Relaxed structures from a DFT study of the aqueous equilibrium [TaF3(OH)2(H2O)] ⇌ [TaOF3(OH)(H2O)]⁻ + H⁺

They can include metastable forms and fragments. Learned potentials proposed many of the starting structures.

A dissolved species (3 F, 4 H, 3 O and 1 Ta atoms, singlet), relaxed in B3LYP-D4 in a continuum of water:
11
pbc="F F F"
Ta 0.344 -0.639 -0.117
F 0.83 -2.222 -1.074
F 2.163 0.048 0.082
F 0.688 -1.595 1.547
O -1.526 -0.964 0.223
O 0.031 1.123 1.186
O 0.056 0.393 -1.653
H -0.083 1.022 -2.37
H -0.873 1.464 1.299
H 0.624 1.89 1.115
H -2.253 -0.519 -0.239

A dissolved species (3 F, 6 H, 4 O and 1 Ta atoms, singlet), relaxed in B3LYP-D4 in a continuum of water:
14
pbc="F F F"
Ta -0.477 -0.178 -0.863
F -1.081 -1.989 -0.343
F 0.887 0.836 -1.879
F -0.381 -1.162 -2.56
O -1.992 0.645 -1.205
O -1.015 -0.23 1.375
O 1.506 -1.028 0.033
O 0.206 1.679 0.32
H -0.364 0.11 2.014
H -1.221 -1.139 1.65
H 2.261 -0.433 0.17
H 1.47 -1.603 0.815
H 0.689 2.28 -0.273
H -0.489 2.211 0.745

A dissolved species (3 F, 4 H, 3 O and 1 Ta atoms, singlet), relaxed in B3LYP-D4 in a continuum of water:
11
pbc="F F F"
Ta 0.208 -0.377 -0.591
F -1.308 -0.98 -1.658
F 1.351 -0.889 -2.036
F 0.097 -2.133 0.263
O 1.615 0.13 0.538
O -0.262 1.417 -1.109
O -1.288 -0.025 1.002
H -1.279 -0.561 1.814
H -1.496 0.89 1.259
H 0.081 2.222 -0.691
H 2.283 0.306 1.21

A dissolved species (3 F, 4 H, 3 O and 1 Ta atoms, singlet), relaxed in B3LYP-D4 in a continuum of water:
11
pbc="F F F"
Ta -0.102 -0.438 0.927
F -1.549 0.848 0.866
F 1.417 -1.36 0.161
F -1.212 -1.991 1.115
O 0.444 -0.237 2.582
O -0.773 -0.609 -1.349
O 1 1.316 0.145
H -0.122 -0.827 -2.036
H -1.353 0.066 -1.736
H 1.754 1.168 -0.453
H 0.496 2.064 -0.221

A dissolved species (3 F, 6 H, 4 O and 1 Ta atoms, singlet), relaxed in B3LYP-D4 in a continuum of water:
14
pbc="F F F"
Ta -0.342 0.877 -0.135
F -0.881 2.693 -0.575
F 1.002 1.45 -1.469
F -1.751 1.262 1.17
O -1.425 0.01 -1.465
O 1.065 -0.921 -0.703
O 0.96 1.053 1.277
O -0.918 -1.084 0.969
H 1.562 -1.321 0.031
H 1.74 0.529 1.507
H -0.651 -1.93 0.572
H -1.467 -0.912 -1.755
H 1.737 -0.585 -1.321
H -0.631 -1.121 1.897

A dissolved species with 12 outer waters (3 F, 28 H, 15 O and 1 Ta atoms, singlet), relaxed in B3LYP-D4 in a continuum of water:
47
pbc="F F F"
Ta 0.885 -2.416 -0.533
F 0.067 -4.152 -0.748
F 2.715 -3.115 -0.497
F 0.837 -2.809 1.424
O -0.678 -1.38 -0.469
O 1.935 -0.651 -0.006
O 1.157 -2.166 -2.433
H 0.476 -1.786 -3.043
H 1.463 0.22 0.167
H 2.871 -0.467 -0.354
H -1.06 -0.463 -0.658
O 0.627 1.562 0.503
H -0.192 1.52 -0.06
H 1.054 2.413 0.32
O 3.697 -1.559 -3.317
H 2.768 -1.795 -3.078
H 3.623 -1.003 -4.107
O -2.168 -0.995 2.051
H -1.74 -1.34 1.245
H -1.468 -0.422 2.449
O -0.156 0.65 3
H 0.158 1.045 2.155
H 0.547 0.008 3.267
O -3.654 1.054 0.868
H -3.539 1.842 1.451
H -3.219 0.313 1.354
O -0.714 -1.157 -4.153
H -1.442 -1.799 -4.19
H -0.338 -1.165 -5.049
O -1.593 1.015 -0.867
H -1.788 1.196 -1.822
H -2.426 1.12 -0.335
O 4.299 -0.263 -1.007
H 4.166 -0.669 -1.904
H 4.488 0.673 -1.17
O -1.615 2.393 4.472
H -1.038 3.076 4.846
H -1.007 1.768 4.001
O -1.951 1.282 -3.543
H -1.443 2.007 -3.938
H -1.49 0.461 -3.828
O 1.664 -1.326 3.571
H 1.447 -1.897 2.804
H 2.591 -1.075 3.441
O -3.303 3.272 2.499
H -2.843 3.969 2.007
H -2.672 3.008 3.217

A dissolved species with 12 outer waters (3 F, 28 H, 15 O and 1 Ta atoms, singlet), relaxed in B3LYP-D4 in a continuum of water:
47
pbc="F F F"
Ta 2.348 -1.472 -0.929
F 3.536 -2.881 -1.492
F 3.661 -0.124 -1.433
F 3.101 -1.604 0.87
O 0.862 -2.537 -0.29
O 1.306 0.235 -0.215
O 1.466 -1.301 -2.647
H 0.51 -1.526 -2.734
H 0.289 0.175 -0.205
H 1.531 1.138 -0.623
H 0.022 -2.571 -0.805
O -1.289 0.109 -0.256
H -1.556 -0.232 0.637
H -1.625 1.044 -0.276
O -1.146 -1.903 -2.054
H -1.396 -1.129 -1.49
H -1.967 -2.275 -2.409
O 4.437 3.339 -1.056
H 4.427 4.307 -1.096
H 3.497 3.074 -1.187
O 1.594 1.245 -3.824
H 0.757 1.378 -4.294
H 1.544 0.327 -3.472
O -2.162 2.661 0.042
H -1.454 3.289 -0.216
H -2.088 2.561 1.021
O -1.76 -4.375 3.025
H -0.996 -3.799 2.781
H -1.725 -5.118 2.404
O 0.209 -2.558 2.375
H 0.499 -2.58 1.43
H 1.019 -2.481 2.901
O -3.805 -2.568 2.703
H -4.314 -2.772 1.905
H -3.145 -3.303 2.784
O -2 2.012 2.742
H -1.894 1.034 2.661
H -1.195 2.318 3.185
O -1.824 -0.699 2.275
H -2.605 -1.289 2.41
H -1.044 -1.284 2.418
O 1.825 2.481 -1.408
H 1.14 3.17 -1.246
H 1.698 2.159 -2.337
O -0.104 4.382 -0.831
H 0.201 5.018 -0.164
H -0.382 4.928 -1.584

A dissolved species with 12 outer waters (3 F, 28 H, 15 O and 1 Ta atoms, singlet), relaxed in B3LYP-D4 in a continuum of water:
47
pbc="F F F"
Ta -0.965 -1.001 1.919
F -2.146 0.302 1.061
F 0.042 -2.621 2.256
F -2.444 -1.649 2.98
O -0.166 0.074 3.093
O -1.8 -2.26 0.227
O 0.478 -0.569 0.409
H -1.338 -3.112 -0.01
H -2.01 -1.807 -0.639
H 1.393 -0.203 0.707
H 0.223 -0.077 -0.433
O 0.961 2.412 1.958
H 1.723 2.002 1.512
H 0.554 1.658 2.44
O 1.648 -2.747 -1.031
H 1.209 -2.075 -0.469
H 1.433 -2.455 -1.95
O 2.494 -0.341 3.757
H 2.796 0.349 4.368
H 1.527 -0.184 3.65
O -1.021 2.7 0.095
H -1.639 2.031 0.447
H -0.267 2.673 0.743
O -4.88 4.779 -0.631
H -3.918 4.911 -0.45
H -4.916 4.461 -1.545
O -0.223 0.827 -1.692
H -0.473 1.648 -1.193
H 0.475 1.075 -2.316
O 2.802 0.254 1.101
H 3.38 -0.389 0.62
H 2.859 0.023 2.061
O -2.286 -0.968 -2.066
H -2.123 -1.516 -2.848
H -1.565 -0.297 -2.064
O -2.214 5.162 -0.009
H -1.739 5.667 -0.687
H -1.758 4.285 0.025
O 4.121 -1.689 -0.317
H 3.307 -2.13 -0.662
H 4.594 -1.378 -1.104
O -0.424 -4.468 -0.437
H 0.39 -3.983 -0.722
H -0.76 -4.897 -1.239
O 0.879 -1.875 -3.534
H 0.212 -1.193 -3.351
H 1.571 -1.411 -4.03

A dissolved species with 12 outer waters (3 F, 28 H, 15 O and 1 Ta atoms, singlet), relaxed in B3LYP-D4 in a continuum of water:
47
pbc="F F F"
Ta -2.068 -1.12 -0.349
F -2.455 0.734 0.054
F -1.38 -2.68 -1.272
F -3.848 -1.436 -1.033
O -2.245 -1.774 1.301
O -1.696 -0.125 -2.388
O -0.015 -0.644 -0.098
H -1.128 -0.63 -3.036
H -1.269 0.768 -2.3
H 0.657 -0.908 -0.817
H 0.237 0.288 0.198
O 0.569 1.821 0.528
H 1.495 1.992 0.758
H 0.02 2.077 1.33
O 0.303 3.573 4.75
H 1.262 3.65 4.621
H 0.007 4.484 4.903
O -0.028 -2.954 2.473
H 0.559 -2.209 2.673
H -0.829 -2.539 2.074
O -0.529 2.288 -1.949
H -0.065 2.204 -1.081
H 0.136 2.602 -2.58
O 3.13 -3.3 -0.88
H 2.443 -3.741 -0.316
H 3.831 -3.034 -0.265
O 2.945 1.23 -1.894
H 2.224 1.803 -1.587
H 3.183 1.584 -2.766
O -2.021 -0.035 3.458
H -2.116 -0.664 2.705
H -1.432 -0.487 4.081
O -0.991 2.38 2.584
H -0.533 2.799 3.348
H -1.342 1.521 2.92
O 1.13 -4.493 0.524
H 1.386 -5.32 0.959
H 0.724 -3.94 1.239
O 1.733 -1.23 -1.904
H 2.321 -1.952 -1.555
H 2.266 -0.399 -1.944
O -0.013 -1.491 -3.973
H 0.301 -0.995 -4.745
H 0.724 -1.446 -3.314
O -2.854 3.79 -1.624
H -2.719 4.651 -2.047
H -2.009 3.307 -1.764

A dissolved species with 12 outer waters (3 F, 30 H, 16 O and 1 Ta atoms, singlet), relaxed in B3LYP-D4 in a continuum of water:
50
pbc="F F F"
Ta 1.186 -0.361 -0.759
F 1.325 0.679 -2.422
F 1.757 -2.231 -0.402
F 3.114 -0.193 -1.022
O -0.115 -1.281 -1.898
O -0.432 -1.088 0.666
O 0.483 1.353 -0.151
O 2.015 -0.253 1.344
H -0.55 -0.741 -2.601
H -0.318 -0.865 1.603
H -1.364 -0.81 0.432
H 0.321 1.54 0.799
H 1.529 0.384 1.937
H 2.107 -1.106 1.871
O -1.566 0.315 -3.625
H -2.393 -0.095 -3.921
H -1.814 0.912 -2.872
O 0.931 -4.238 1.242
H 1.177 -3.616 0.529
H -0.055 -4.278 1.2
O -2.32 -2.811 -1.264
H -2.801 -2.055 -0.874
H -1.457 -2.395 -1.504
O 4.288 1.441 1.62
H 3.607 0.756 1.45
H 4.983 0.986 2.119
O -0.096 1.721 -5.511
H -0.715 2.044 -6.182
H -0.659 1.229 -4.868
O 2.208 -2.43 2.834
H 1.67 -3.138 2.394
H 1.776 -2.268 3.687
O -1.982 1.775 -1.389
H -2.31 2.705 -1.357
H -1.089 1.768 -0.973
O -1.82 -4.346 0.964
H -2.012 -3.794 0.162
H -2.28 -3.898 1.689
O 0.634 1.662 2.589
H 0.076 1.492 3.362
H 1.34 2.304 2.87
O -2.911 -0.342 -0.004
H -3.482 -0.096 0.739
H -2.719 0.498 -0.498
O 2.769 3.244 3.041
H 3.079 3.302 3.957
H 3.401 2.63 2.59
O -2.988 4.333 -1.359
H -3.141 4.678 -0.465
H -2.388 4.977 -1.767

A dissolved species with 12 outer waters (3 F, 30 H, 16 O and 1 Ta atoms, singlet), relaxed in B3LYP-D4 in a continuum of water:
50
pbc="F F F"
Ta 0.314 -1.051 -1.157
F 0.638 -0.918 -3.085
F 0.574 -2.979 -1.282
F 2.202 -0.439 -1.369
O -1.511 -1.05 -1.907
O -1.171 -1.719 0.484
O 0.05 0.73 -0.431
O 1.378 -1.55 0.736
H -1.633 -0.568 -2.761
H -0.893 -1.479 1.383
H -2.1 -1.382 0.379
H -0.794 1.023 0.016
H 1.359 -0.891 1.484
H 1.304 -2.465 1.139
O 1.885 2.228 0.999
H 1.244 1.79 0.392
H 2.757 1.909 0.679
O 4.13 0.925 -0.071
H 4.578 0.362 0.579
H 3.489 0.336 -0.527
O 1.26 0.259 2.716
H 1.564 1.061 2.208
H 1.891 0.144 3.443
O -2.181 1.545 0.803
H -1.95 1.353 1.747
H -2.827 0.857 0.539
O -0.64 2.546 -2.569
H -0.246 1.926 -1.922
H -1.286 3.054 -2.023
O 1.247 -3.99 1.786
H 1.279 -3.972 2.755
H 0.336 -4.301 1.56
O -2.37 3.794 -0.774
H -2.373 3.042 -0.135
H -3.292 3.885 -1.058
O -3.527 -0.641 -0.238
H -2.994 -0.77 -1.066
H -4.337 -1.165 -0.332
O -1.942 0.632 -4.053
H -2.884 0.851 -4.107
H -1.527 1.392 -3.569
O -1.284 -4.543 0.883
H -1.387 -3.593 0.67
H -1.959 -4.724 1.555
O -1.344 0.931 3.319
H -1.795 0.152 3.68
H -0.41 0.644 3.172
O 5.896 2.104 -1.875
H 5.275 1.698 -1.228
H 6.008 3.016 -1.567

A dissolved species (3 F, 3 H, 3 O and 1 Ta atoms, charge -1, singlet), relaxed in B3LYP-D4 in a continuum of water:
10
pbc="F F F"
Ta -0.327 0.873 -0.132
F 0.054 0.948 1.796
F -2.199 0.527 0.421
F -0.858 0.068 -1.848
O 1.584 0.602 -0.546
O -0.215 -1.501 0.421
O -0.422 2.597 -0.524
H 1.985 -0.273 -0.441
H 0.027 -2.101 -0.303
H 0.371 -1.741 1.157

A dissolved species (3 F, 1 H, 2 O and 1 Ta atoms, charge -1, singlet), relaxed in B3LYP-D4 in a continuum of water:
7
pbc="F F F"
Ta 0.024 0.299 0.175
F 1.946 0.258 0.565
F -0.074 1.287 1.877
F -1.896 0.016 0.483
O 0.169 -1.525 -0.516
O -0.038 1.423 -1.177
H -0.13 -1.758 -1.408

A dissolved species (3 F, 3 H, 3 O and 1 Ta atoms, charge -1, singlet), relaxed in B3LYP-D4 in a continuum of water:
10
pbc="F F F"
Ta -0.052 -0.418 -0.085
F 1.259 -1.505 0.934
F 0.487 -1.547 -1.608
F -1.39 -1.807 0.345
O 1.312 0.836 -0.716
O -1.508 0.477 -1.038
O -0.377 0.551 1.574
H 1.5 1.667 -0.255
H 0.138 0.451 2.388
H -1.369 1.294 -1.539

A dissolved species (3 F, 3 H, 3 O and 1 Ta atoms, charge -1, singlet), relaxed in B3LYP-D4 in a continuum of water:
10
pbc="F F F"
Ta 0.283 0.111 0.177
F 0.831 0.333 -1.694
F 1.674 1.43 0.638
F 0.063 -0.101 2.105
O -1.259 -1.026 -0.236
O -0.919 1.67 0.021
O 1.454 -1.465 0.205
H 1.853 -1.929 -0.545
H -2.158 -0.685 -0.344
H -1.822 1.661 -0.325

A dissolved species (3 F, 3 H, 3 O and 1 Ta atoms, charge -1, singlet), relaxed in B3LYP-D4 in a continuum of water:
10
pbc="F F F"
Ta -0.16 -0.276 -0.116
F 0.998 -1.525 -1.125
F -1.282 -1.865 0.207
F -1.128 -0.061 -1.837
O 0.635 -0.663 1.631
O -1.441 0.994 0.625
O 1.142 1.11 -0.545
H 1.353 -0.128 1.999
H -2.121 1.46 0.117
H 2.004 0.955 -0.956

A dissolved species (3 F, 1 H, 2 O and 1 Ta atoms, charge -1, singlet), relaxed in B3LYP-D4 in a continuum of water:
7
pbc="F F F"
Ta 0.064 -0.335 0.033
F -1.619 -0.98 -0.745
F 0.012 -2.05 1.003
F 1.317 0.178 1.457
O 1.165 -0.477 -1.33
O -0.677 1.475 0.045
H -0.261 2.189 -0.463

A dissolved species with 12 outer waters (3 F, 27 H, 15 O and 1 Ta atoms, charge -1, singlet), relaxed in B3LYP-D4 in a continuum of water:
46
pbc="F F F"
Ta 0.838 -1.754 -0.3
F 2.509 -2.639 0.266
F 1.368 -2.488 -2.083
F -0.094 -3.454 0.049
O 1.89 -0.115 -0.69
O -0.776 -1.025 -1.126
O 0.445 -1.163 1.488
H 1.531 0.753 -0.366
H 1.088 -0.696 2.107
H -0.812 -0.695 -2.067
O 2.205 0.061 3.022
H 1.876 0.991 3.068
H 2.957 0.098 2.386
O -3.097 0.805 2.186
H -2.661 -0.017 2.539
H -3.227 1.395 2.943
O -3.325 -2.114 -0.585
H -3.887 -1.365 -0.29
H -2.443 -1.723 -0.757
O 0.832 2.243 0.203
H 0.998 2.997 -0.384
H -0.136 2.019 0.091
O 4.106 0.093 0.978
H 4.487 0.97 0.827
H 3.397 0.003 0.297
O -1.677 1.413 -0.117
H -1.429 0.511 -0.423
H -2.149 1.27 0.734
O 1.253 2.649 2.879
H 0.388 2.768 3.299
H 1.062 2.579 1.911
O 2.577 -1.748 -4.462
H 2.464 -0.799 -4.25
H 2.179 -2.175 -3.679
O -4.984 -0.037 0.37
H -5.08 0.669 -0.287
H -4.381 0.336 1.056
O -1.875 -1.497 2.87
H -1.016 -1.424 2.383
H -1.631 -1.601 3.801
O -0.731 -0.015 -3.615
H -1.322 0.752 -3.67
H 0.182 0.362 -3.588
O 1.896 0.726 -3.307
H 2.223 1.637 -3.344
H 1.982 0.443 -2.361

A dissolved species with 12 outer waters (3 F, 27 H, 15 O and 1 Ta atoms, charge -1, singlet), relaxed in B3LYP-D4 in a continuum of water:
46
pbc="F F F"
Ta 0.119 -0.741 1.028
F 1.486 -1.621 2.158
F 0.294 -2.361 -0.122
F -1.225 -1.75 2.046
O 1.509 0.01 -0.188
O -1.342 0.037 0.03
O 0.229 0.784 2.223
H 1.582 0.99 -0.17
H 0.931 0.919 2.923
H -1.276 0.861 -0.538
O -3.96 -0.466 0.554
H -3.012 -0.246 0.361
H -4.471 0.057 -0.082
O 4.409 0.066 3.002
H 4.332 -0.176 2.044
H 5.178 0.654 3.053
O 2.136 1.144 4.043
H 2.296 2.089 4.187
H 2.981 0.792 3.66
O -1.806 -3.073 -1.793
H -1.041 -2.841 -1.23
H -2.567 -3.14 -1.167
O -0.391 0.818 -3.669
H 0.415 0.304 -3.425
H -1.127 0.162 -3.607
O -3.948 -3.135 -0.05
H -4.032 -2.171 0.164
H -4.772 -3.366 -0.504
O -2.481 -0.965 -3.383
H -2.767 -1.357 -4.222
H -2.22 -1.737 -2.815
O 1.146 2.729 0.265
H 0.812 2.362 1.107
H 1.763 3.436 0.505
O 4.106 -0.688 0.385
H 3.176 -0.457 0.145
H 4.656 -0.184 -0.233
O 1.793 -0.667 -2.811
H 1.728 -0.447 -1.847
H 2.654 -0.322 -3.089
O -1.052 2.226 -1.428
H -0.745 1.802 -2.271
H -0.247 2.558 -0.98
O -1.922 2.564 2.219
H -2.153 2.62 1.28
H -1.174 1.926 2.242

A dissolved species with 12 outer waters (3 F, 27 H, 15 O and 1 Ta atoms, charge -1, singlet), relaxed in B3LYP-D4 in a continuum of water:
46
pbc="F F F"
Ta -1.595 0.839 -0.185
F -1.469 1.027 1.775
F -3.555 0.979 0.138
F -2.126 0.146 -1.947
O 0.254 0.165 -0.306
O -1.976 -1.386 0.425
O -1.213 2.515 -0.656
H 0.531 -0.758 -0.084
H -1.698 -2.021 -0.281
H -1.423 -1.637 1.215
O -5.378 -1.046 0.579
H -4.723 -0.336 0.427
H -4.838 -1.841 0.702
O -0.264 4.405 1.204
H -0.609 3.769 0.539
H 0.16 3.834 1.868
O -0.235 -2.151 2.36
H 0.454 -2.276 1.675
H 0.152 -1.495 2.987
O 1.275 -2.366 0.025
H 0.613 -2.767 -0.581
H 2.068 -2.158 -0.525
O -0.562 -1.343 -3.66
H -1.247 -0.774 -3.259
H 0.261 -0.832 -3.494
O 1.554 0.258 -2.697
H 1.044 0.242 -1.849
H 1.672 1.214 -2.847
O 1.311 3.112 -1.866
H 1.851 2.795 -1.116
H 0.396 2.95 -1.551
O 0.833 2.1 2.854
H -0.017 1.772 2.496
H 1.458 2.003 2.099
O 2.295 1.772 0.507
H 1.602 1.132 0.203
H 3.12 1.265 0.524
O 1.029 -0.387 4.103
H 0.6 -0.312 4.969
H 1.019 0.529 3.734
O 3.352 -1.549 -1.624
H 4.069 -1.105 -1.147
H 2.848 -0.824 -2.063
O -0.9 -3.033 -1.522
H -0.758 -2.521 -2.359
H -1.236 -3.903 -1.786

A dissolved species with 12 outer waters (3 F, 27 H, 15 O and 1 Ta atoms, charge -1, singlet), relaxed in B3LYP-D4 in a continuum of water:
46
pbc="F F F"
Ta -1.181 -0.809 0.694
F -0.323 -0.32 2.387
F -2.663 -1.464 1.822
F -2.02 -1.843 -0.742
O 0.534 -0.669 -0.257
O -0.337 -2.912 1.27
O -1.831 0.808 0.228
H 1.241 -1.334 -0.102
H -0.62 -3.641 0.652
H 0.65 -2.912 1.201
O -0.431 3.506 -2.661
H 0.493 3.425 -2.94
H -0.4 3.502 -1.671
O 2.299 -2.565 0.715
H 2.878 -2.138 1.403
H 2.838 -3.236 0.273
O -0.244 -1.017 -3.599
H -0.622 -1.161 -4.479
H -0.789 -0.286 -3.205
O -0.448 3.176 0.043
H -0.964 2.336 0.113
H -0.839 3.764 0.73
O 2.949 1.304 2.513
H 2.576 1.496 1.61
H 3.693 1.916 2.616
O -1.744 1.038 -2.594
H -1.27 1.892 -2.719
H -1.831 0.956 -1.619
O -0.845 -4.83 -0.554
H -0.436 -4.342 -1.313
H -1.78 -4.929 -0.789
O 0.483 -3.432 -2.485
H 0.696 -3.953 -3.273
H 0.168 -2.562 -2.833
O -3.385 2.271 1.962
H -4.256 2.397 1.557
H -2.88 1.716 1.317
O 3.71 -1.304 2.638
H 4.671 -1.339 2.522
H 3.476 -0.34 2.589
O 1.899 1.711 0.051
H 1.433 0.854 -0.108
H 1.16 2.358 0.11
O -1.85 4.549 2
H -2.454 3.767 2.065
H -1.406 4.596 2.86

A dissolved species with 12 outer waters (3 F, 29 H, 16 O and 1 Ta atoms, charge -1, singlet), relaxed in B3LYP-D4 in a continuum of water:
49
pbc="F F F"
Ta -0.754 -0.815 -1.179
F -2.532 -1.009 -0.279
F -1.64 -1.564 -2.761
F 0.073 0.421 -2.538
O -0.696 -2.58 -0.19
O -0.122 0.329 0.31
O 1.08 -1.538 -1.524
O -2.091 1.041 -1.563
H -1.573 -2.743 0.19
H 0.348 1.177 0.115
H 1.372 -2.359 -1.078
H -2.674 1.258 -0.787
H -1.554 1.864 -1.733
O 1.99 -0.422 1.918
H 2.791 -0.237 1.405
H 1.241 -0.162 1.328
O -0.617 3.29 -1.884
H -1.01 4.043 -1.417
H 0.19 3.061 -1.368
O 1.528 2.396 -0.373
H 1.944 2.89 0.348
H 2.189 1.717 -0.665
O 3.047 0.313 -1.268
H 3.776 -0.066 -0.755
H 2.359 -0.404 -1.344
O 2.351 -3.829 -0.304
H 3.291 -3.6 -0.241
H 1.993 -3.668 0.596
O -3.585 1.725 0.605
H -3.016 1.385 1.336
H -3.6 2.687 0.723
O -1.786 0.607 2.411
H -1.127 0.531 1.67
H -1.41 1.264 3.016
O -1.002 -1.759 3.789
H -1.352 -1.006 3.265
H -0.414 -2.247 3.173
O 0.883 -2.966 1.97
H 1.4 -2.131 2.018
H 0.285 -2.822 1.191
O 1.173 -0.085 4.6
H 1.577 -0.09 3.707
H 0.395 -0.672 4.484
O -3.815 0.803 -3.771
H -4.316 1.632 -3.775
H -3.212 0.885 -3
O 2.311 1.336 -3.813
H 1.431 1.051 -3.494
H 2.88 1.069 -3.065

A dissolved species with 12 outer waters (3 F, 29 H, 16 O and 1 Ta atoms, charge -1, singlet), relaxed in B3LYP-D4 in a continuum of water:
49
pbc="F F F"
Ta 0.022 -1.303 -0.03
F -0.885 -1.095 1.766
F -1.689 -2.078 -0.621
F -0.044 -0.41 -1.836
O 0.531 -2.937 1.042
O 1.461 -0.152 0.599
O 1.222 -2.374 -1.255
O -1.174 0.668 0.036
H 0.129 -2.911 1.923
H 1.926 0.502 0.018
H 1.685 -3.138 -0.867
H -1.163 1.119 0.927
H -0.766 1.339 -0.583
O -3.559 -0.746 2.277
H -2.612 -0.952 2.135
H -3.836 -0.366 1.412
O -0.406 4.294 0.799
H -0.637 3.569 1.431
H 0.358 4.74 1.195
O -1.01 2.101 2.311
H -1.765 1.933 2.927
H -0.198 1.727 2.731
O 0.775 -0.34 -4.391
H 0.37 -0.239 -3.502
H 0.497 0.436 -4.9
O -3.933 0.389 -0.259
H -2.959 0.538 -0.269
H -4.32 1.277 -0.233
O 2.417 -4.662 0.266
H 3.269 -4.368 0.62
H 1.741 -4.107 0.733
O 1.338 0.934 3.103
H 2.076 1.555 3.192
H 1.453 0.522 2.209
O -3.238 1.504 3.79
H -3.417 0.655 3.307
H -3.084 1.245 4.711
O 3.005 -0.789 -2.695
H 2.424 -1.379 -2.154
H 2.446 -0.588 -3.473
O 0.052 2.622 -1.362
H -0.007 3.29 -0.64
H 0.98 2.304 -1.355
O 0.429 -3.172 -3.791
H 0.467 -2.323 -4.267
H 0.681 -2.919 -2.871
O 2.629 1.464 -1.233
H 3.459 1.928 -1.05
H 2.86 0.693 -1.82
